Relaxed crystal structures

Ru2ZnSi2 (I4/mmm), relaxed in r2SCAN:
{"group": "I4/mmm", "cell": {"a": 3.078, "c": 13.699}, "sites": [["Zn", "2a", 0, 0, 0], ["Ru", "4e", 0, 0, 0.3805], ["Si", "4e", 0, 0, 0.1978]]}

TiRu2Si2 (I4/mmm), relaxed in r2SCAN:
{"group": "I4/mmm", "cell": {"a": 3.016, "c": 15.144}, "sites": [["Ti", "2a", 0, 0, 0], ["Ru", "4e", 0, 0, 0.3707], ["Si", "4e", 0, 0, 0.2011]]}

Ru2AlSi2 (P4/mmm), relaxed in r2SCAN:
{"group": "P4/mmm", "cell": {"a": 2.935, "c": 8.1}, "sites": [["Al", "1a", 0, 0, 0], ["Ru", "2h", 0.5, 0.5, 0.199], ["Si", "2g", 0, 0, 0.3552]]}

TiRu2Ge2 (P4/mmm), relaxed in r2SCAN:
{"group": "P4/mmm", "cell": {"a": 3.017, "c": 8.452}, "sites": [["Ti", "1a", 0, 0, 0], ["Ru", "2h", 0.5, 0.5, 0.1855], ["Ge", "2g", 0, 0, 0.3548]]}
